Relaxed structures from a DFT study of these cases:
- Mg in place of one Nb atom 0.7 Å below the Si-terminated NbSi2(10-12) surface
- Mg in place of one Nb atom 1.2 Å below the Si-terminated NbSi2(10-12) surface
- Mg in place of one Nb atom 3.3 Å below the Si-terminated NbSi2(10-12) surface
- Mg in place of one Nb atom 4.1 Å below the Si-terminated NbSi2(10-12) surface

They can include metastable forms, forms that only their symmetry keeps from distorting, and reference structures, such as a clean host or a free molecule. Many lattices were held, and may come from another functional. Learned potentials proposed many of the starting structures, and made any amorphous part.

A slab (1 Mg, 23 Nb and 52 Si atoms), relaxed in rev-vdW-DF2 with the first 24 atoms held:
76
Lattice="9.6135 0 0 0 10.6258 0 0 0 23.9" pbc="T T F"
Si 1.15 6.619 5.537
Si 5.957 6.619 5.537
Si 3.553 10.208 5.5
Si 8.36 10.208 5.5
Si 2.403 2.51 5.987
Si 7.21 2.51 5.987
Si 3.657 5.579 6.362
Si 8.464 5.579 6.362
Nb 1.202 9.098 6.381
Nb 6.008 9.098 6.381
Nb 0 1.47 6.812
Nb 4.807 1.47 6.812
Nb 1.202 4.468 7.243
Nb 6.008 4.468 7.243
Si 3.657 7.987 7.262
Si 8.464 7.987 7.262
Si 2.403 0.43 7.637
Si 7.21 0.43 7.637
Si 3.553 3.358 8.124
Si 8.36 3.358 8.124
Si 1.15 6.947 8.087
Si 5.957 6.947 8.087
Si 0 9.874 8.573
Si 4.807 9.874 8.573
Si 1.257 2.304 8.915
Si 6.064 2.305 8.922
Nb 3.6 5.838 8.992
Nb 8.399 5.843 8.976
Nb 2.394 8.829 9.412
Nb 7.204 8.816 9.421
Nb 3.601 1.192 9.829
Nb 8.411 1.197 9.83
Si 1.253 4.711 9.824
Si 6.054 4.727 9.824
Si 0.001 7.807 10.242
Si 4.812 7.811 10.27
Si 8.363 3.695 10.647
Si 1.13 0.08 10.706
Si 5.95 0.074 10.709
Si 3.548 3.697 10.676
Si 2.353 6.632 11.148
Si 7.181 6.654 11.16
Nb 1.214 2.575 11.514
Nb 6.016 2.587 11.535
Si 3.63 9.676 11.572
Si 8.442 9.684 11.568
Nb 4.808 5.598 11.96
Nb 9.61 5.588 11.958
Si 3.68 1.477 12.421
Si 8.472 1.467 12.43
Nb 1.174 8.564 12.496
Nb 5.939 8.574 12.571
Si 7.223 4.524 12.765
Si 2.447 4.487 12.87
Si 5.956 0.507 13.21
Si 1.156 0.463 13.258
Si 3.419 7.422 13.319
Si 8.301 7.464 13.337
Si 9.585 3.388 13.626
Si 4.784 3.44 13.714
Nb 3.571 9.974 14.123
Nb 8.396 9.973 14.127
Si 1.16 6.364 14.186
Si 6.155 6.364 14.167
Nb 2.414 2.318 14.496
Nb 7.213 2.371 14.51
Nb 8.422 5.26 14.933
Si 1.216 9.372 15.214
Si 4.837 1.4 15.35
Si 6.052 9.816 15.284
Si 0.079 1.245 15.351
Si 4.704 7.869 15.35
Mg 3.417 5.179 15.464
Si 9.108 7.738 15.636
Si 5.993 4.315 15.705
Si 0.741 3.727 15.872

A slab (1 Mg, 23 Nb and 52 Si atoms), relaxed in rev-vdW-DF2 with the first 24 atoms held:
76
Lattice="9.6135 0 0 0 10.6258 0 0 0 23.9" pbc="T T F"
Si 1.15 6.619 5.537
Si 5.957 6.619 5.537
Si 3.553 10.208 5.5
Si 8.36 10.208 5.5
Si 2.403 2.51 5.987
Si 7.21 2.51 5.987
Si 3.657 5.579 6.362
Si 8.464 5.579 6.362
Nb 1.202 9.098 6.381
Nb 6.008 9.098 6.381
Nb 0 1.47 6.812
Nb 4.807 1.47 6.812
Nb 1.202 4.468 7.243
Nb 6.008 4.468 7.243
Si 3.657 7.987 7.262
Si 8.464 7.987 7.262
Si 2.403 0.43 7.637
Si 7.21 0.43 7.637
Si 3.553 3.358 8.124
Si 8.36 3.358 8.124
Si 1.15 6.947 8.087
Si 5.957 6.947 8.087
Si 0 9.874 8.573
Si 4.807 9.874 8.573
Si 1.252 2.302 8.926
Si 6.057 2.306 8.927
Nb 3.596 5.836 8.97
Nb 8.402 5.834 8.979
Nb 2.396 8.819 9.414
Nb 7.198 8.828 9.414
Nb 3.603 1.196 9.832
Nb 8.407 1.2 9.834
Si 1.244 4.721 9.824
Si 6.057 4.723 9.823
Si 4.799 7.792 10.237
Si 9.606 7.802 10.227
Si 1.139 0.09 10.713
Si 5.93 0.088 10.703
Si 3.541 3.68 10.703
Si 8.359 3.69 10.687
Si 2.39 6.619 11.159
Si 7.182 6.632 11.151
Nb 1.187 2.581 11.518
Nb 5.979 2.587 11.55
Si 3.661 9.694 11.573
Si 8.474 9.694 11.572
Nb 4.814 5.585 11.963
Nb 9.611 5.606 11.956
Si 8.464 1.495 12.42
Nb 1.189 8.58 12.416
Nb 5.999 8.577 12.438
Si 3.548 1.492 12.486
Si 7.217 4.537 12.796
Si 2.379 4.579 12.795
Si 5.979 0.439 13.236
Si 1.254 0.449 13.303
Si 3.536 7.443 13.313
Si 8.328 7.462 13.288
Si 0.067 3.317 13.8
Si 4.845 3.356 13.765
Si 1.203 6.484 14.209
Nb 3.604 9.938 14.16
Nb 8.387 9.948 14.154
Si 6.02 6.424 14.254
Nb 7.247 2.344 14.499
Nb 8.463 5.284 14.932
Nb 3.618 5.293 14.954
Si 1.223 9.04 15.052
Si 6.037 9.094 15.107
Mg 2.64 2.228 15.191
Si 0.057 1.258 15.339
Si 5.286 0.907 15.483
Si 6.022 4.394 15.719
Si 4.161 7.689 15.698
Si 8.835 7.732 15.669
Si 1.214 4.661 15.808

A slab (1 Mg, 23 Nb and 52 Si atoms), relaxed in rev-vdW-DF2 with the first 24 atoms held:
76
Lattice="9.6135 0 0 0 10.6258 0 0 0 23.9" pbc="T T F"
Si 1.15 6.619 5.537
Si 5.957 6.619 5.537
Si 3.553 10.208 5.5
Si 8.36 10.208 5.5
Si 2.403 2.51 5.987
Si 7.21 2.51 5.987
Si 3.657 5.579 6.362
Si 8.464 5.579 6.362
Nb 1.202 9.098 6.381
Nb 6.008 9.098 6.381
Nb 0 1.47 6.812
Nb 4.807 1.47 6.812
Nb 1.202 4.468 7.243
Nb 6.008 4.468 7.243
Si 3.657 7.987 7.262
Si 8.464 7.987 7.262
Si 2.403 0.43 7.637
Si 7.21 0.43 7.637
Si 3.553 3.358 8.124
Si 8.36 3.358 8.124
Si 1.15 6.947 8.087
Si 5.957 6.947 8.087
Si 0 9.874 8.573
Si 4.807 9.874 8.573
Si 1.253 2.304 8.932
Si 6.063 2.311 8.932
Nb 3.596 5.831 8.971
Nb 8.389 5.822 8.961
Nb 2.393 8.823 9.415
Nb 7.205 8.82 9.429
Nb 3.608 1.209 9.837
Nb 8.419 1.202 9.844
Si 1.245 4.716 9.825
Si 6.042 4.725 9.83
Si 0.012 7.744 10.232
Si 4.779 7.805 10.23
Si 1.152 0.112 10.684
Si 5.94 0.106 10.722
Si 3.556 3.702 10.689
Si 8.356 3.703 10.687
Si 2.354 6.644 11.106
Si 7.194 6.624 11.148
Nb 1.206 2.588 11.559
Nb 6.007 2.601 11.552
Si 3.684 9.724 11.561
Si 8.406 9.719 11.566
Nb 4.781 5.624 11.981
Nb 9.604 5.597 11.972
Nb 5.983 8.581 12.416
Si 3.674 1.491 12.45
Si 8.46 1.492 12.454
Mg 1.128 8.543 12.585
Si 2.394 4.55 12.809
Si 7.186 4.56 12.809
Si 5.973 0.425 13.319
Si 1.179 0.486 13.306
Si 8.191 7.417 13.353
Si 3.54 7.471 13.356
Si 4.811 3.341 13.804
Si 0.005 3.375 13.786
Nb 8.363 9.969 14.134
Nb 3.569 9.962 14.157
Si 1.217 6.336 14.319
Si 5.979 6.49 14.286
Nb 7.217 2.343 14.532
Nb 2.412 2.373 14.528
Nb 3.612 5.308 14.949
Nb 8.41 5.306 14.964
Si 6.024 9.094 15.083
Si 1.177 9.509 15.249
Si 4.878 1.317 15.333
Si 0.082 1.317 15.363
Si 9.143 7.765 15.583
Si 1.159 4.337 15.75
Si 5.993 4.4 15.688
Si 4.104 7.75 15.723

A slab (1 Mg, 23 Nb and 52 Si atoms), relaxed in rev-vdW-DF2 with the first 24 atoms held:
76
Lattice="9.6135 0 0 0 10.6258 0 0 0 23.9" pbc="T T F"
Si 1.15 6.619 5.537
Si 5.957 6.619 5.537
Si 3.553 10.208 5.5
Si 8.36 10.208 5.5
Si 2.403 2.51 5.987
Si 7.21 2.51 5.987
Si 3.657 5.579 6.362
Si 8.464 5.579 6.362
Nb 1.202 9.098 6.381
Nb 6.008 9.098 6.381
Nb 0 1.47 6.812
Nb 4.807 1.47 6.812
Nb 1.202 4.468 7.243
Nb 6.008 4.468 7.243
Si 3.657 7.987 7.262
Si 8.464 7.987 7.262
Si 2.403 0.43 7.637
Si 7.21 0.43 7.637
Si 3.553 3.358 8.124
Si 8.36 3.358 8.124
Si 1.15 6.947 8.087
Si 5.957 6.947 8.087
Si 0 9.874 8.573
Si 4.807 9.874 8.573
Si 1.251 2.299 8.936
Si 6.062 2.309 8.933
Nb 3.597 5.829 8.969
Nb 8.389 5.817 8.958
Nb 2.392 8.827 9.414
Nb 7.204 8.822 9.43
Nb 3.607 1.206 9.836
Nb 8.414 1.202 9.845
Si 1.238 4.706 9.828
Si 6.044 4.717 9.826
Si 9.607 7.742 10.199
Si 4.782 7.806 10.229
Si 1.148 0.123 10.691
Si 5.945 0.112 10.726
Si 3.548 3.696 10.694
Si 8.358 3.705 10.694
Si 2.371 6.621 11.106
Si 7.194 6.619 11.148
Nb 1.205 2.578 11.569
Nb 6.005 2.601 11.552
Si 3.701 9.73 11.556
Si 8.405 9.731 11.573
Nb 4.79 5.613 11.971
Nb 9.612 5.611 11.976
Si 3.656 1.496 12.45
Mg 1.161 8.554 12.425
Nb 5.996 8.582 12.417
Si 8.456 1.491 12.454
Si 2.377 4.559 12.812
Si 7.186 4.565 12.81
Si 5.985 0.411 13.332
Si 8.24 7.422 13.326
Si 3.599 7.464 13.327
Si 1.169 0.419 13.428
Si 4.799 3.353 13.794
Si 9.604 3.371 13.792
Nb 3.561 9.941 14.146
Nb 8.365 9.953 14.165
Si 5.98 6.5 14.302
Si 1.16 6.455 14.375
Nb 2.396 2.385 14.522
Nb 7.2 2.357 14.522
Nb 3.595 5.325 14.934
Nb 8.391 5.31 14.968
Si 1.226 8.95 15.04
Si 6.021 9.025 15.083
Si 4.84 1.319 15.299
Si 0.026 1.413 15.339
Si 1.152 4.384 15.724
Si 5.964 4.417 15.687
Si 4.03 7.755 15.723
Si 8.76 7.773 15.677

A slab (1 Mg, 23 Nb and 52 Si atoms), relaxed in rev-vdW-DF2 with the first 24 atoms held:
76
Lattice="9.6135 0 0 0 10.6258 0 0 0 23.9" pbc="T T F"
Si 1.15 6.619 5.537
Si 5.957 6.619 5.537
Si 3.553 10.208 5.5
Si 8.36 10.208 5.5
Si 2.403 2.51 5.987
Si 7.21 2.51 5.987
Si 3.657 5.579 6.362
Si 8.464 5.579 6.362
Nb 1.202 9.098 6.381
Nb 6.008 9.098 6.381
Nb 0 1.47 6.812
Nb 4.807 1.47 6.812
Nb 1.202 4.468 7.243
Nb 6.008 4.468 7.243
Si 3.657 7.987 7.262
Si 8.464 7.987 7.262
Si 2.403 0.43 7.637
Si 7.21 0.43 7.637
Si 3.553 3.358 8.124
Si 8.36 3.358 8.124
Si 1.15 6.947 8.087
Si 5.957 6.947 8.087
Si 0 9.874 8.573
Si 4.807 9.874 8.573
Si 1.234 2.267 8.92
Si 6.064 2.305 8.936
Nb 3.586 5.823 8.982
Nb 8.394 5.842 8.977
Nb 2.399 8.811 9.404
Nb 7.197 8.821 9.414
Nb 3.608 1.185 9.831
Si 6.043 4.725 9.831
Si 1.233 4.758 9.826
Nb 8.432 1.219 9.861
Si 4.791 7.804 10.218
Si 9.612 7.802 10.215
Si 1.174 0.08 10.668
Si 5.945 0.101 10.733
Si 3.577 3.701 10.684
Si 8.295 3.74 10.678
Si 2.381 6.637 11.155
Si 7.184 6.633 11.157
Si 8.456 9.693 11.549
Mg 1.201 2.566 11.608
Nb 5.986 2.608 11.565
Si 3.645 9.704 11.565
Nb 0.002 5.63 11.986
Nb 4.797 5.616 11.989
Si 8.325 1.455 12.429
Nb 1.177 8.602 12.407
Nb 5.984 8.575 12.406
Si 3.712 1.456 12.483
Si 7.199 4.579 12.823
Si 2.382 4.601 12.867
Si 3.524 7.476 13.29
Si 8.332 7.471 13.284
Si 5.981 0.4 13.371
Si 1.247 0.329 13.48
Si 4.797 3.397 13.796
Si 0.005 3.474 13.852
Nb 8.387 9.948 14.113
Nb 3.604 9.93 14.17
Si 1.187 6.508 14.312
Si 5.985 6.503 14.311
Nb 2.397 2.386 14.51
Nb 7.215 2.402 14.503
Nb 3.605 5.344 14.991
Nb 8.4 5.369 14.988
Si 6.044 8.946 15.038
Si 1.233 8.933 15.065
Si 0.004 1.415 15.243
Si 4.826 1.411 15.311
Si 5.99 4.423 15.714
Si 3.908 7.771 15.69
Si 8.686 7.808 15.685
Si 1.178 4.467 15.756
